Relaxed crystal structures

Sc6Cu2O (C2/m), relaxed in r2SCAN:
{"group": "C2/m", "cell": {"a": 11.339, "b": 3.319, "c": 8.769, "beta": 89.18}, "sites": [["Sc", "4i", 0.9399, 0, 0.2456], ["Sc", "4i", 0.6281, 0, 0.0563], ["Sc", "4i", 0.6355, 0, 0.4361], ["Cu", "4i", 0.2507, 0, 0.2436], ["O", "2a", 0, 0, 0]]}

Sc6Al2O (P-3m1), relaxed in r2SCAN:
{"group": "P-3m1", "cell": {"a": 6.232, "c": 5.113}, "sites": [["Sc", "6i", 0.1686, 0.8314, 0.2472], ["Al", "2d", "1/3", "2/3", 0.7478], ["O", "1a", 0, 0, 0]]}

Y6In2O (P-3m1), relaxed in r2SCAN:
{"group": "P-3m1", "cell": {"a": 6.829, "c": 5.638}, "sites": [["Y", "6i", 0.168, 0.832, 0.2465], ["In", "2d", "1/3", "2/3", 0.7479], ["O", "1a", 0, 0, 0]]}
